Relaxed surfaces of LiScSe2 (Fd-3m)

Miller indices refer to the conventional cell with roughly a = 10.9 Å. A slab's termination, or an adsorbate's site, needn't be the most stable one. Unless it was free, the lattice is the bulk crystal's, which may come from another functional.

A (100) slab (8 Li, 8 Sc and 16 Se atoms), relaxed in r2SCAN+rVV10:
32
Lattice="7.7122 0 0 0 7.7122 0 0 0 23.1253" pbc="T T F"
Se 0.089 0 7.32
Se 3.767 0 7.32
Se 0.079 3.856 7.457
Se 3.777 3.856 7.457
Li 5.784 1.814 7.574
Li 5.784 5.898 7.574
Sc 1.928 1.87 7.668
Sc 1.928 5.842 7.668
Li 3.863 0 10.005
Li 7.705 0 10.005
Se 5.784 1.956 10.236
Sc 3.88 3.856 10.159
Sc 7.688 3.856 10.159
Se 5.784 5.756 10.236
Se 1.928 1.963 10.254
Se 1.928 5.749 10.254
Se 3.892 0 12.871
Se 7.677 0 12.871
Se 3.884 3.856 12.889
Se 7.684 3.856 12.889
Sc 5.784 1.952 12.966
Sc 5.784 5.76 12.966
Li 1.928 1.935 13.12
Li 1.928 5.777 13.12
Sc 0.058 0 15.457
Sc 3.798 0 15.457
Li 0.114 3.856 15.551
Li 3.742 3.856 15.551
Se 5.784 1.849 15.668
Se 5.784 5.863 15.668
Se 1.928 1.839 15.805
Se 1.928 5.873 15.805
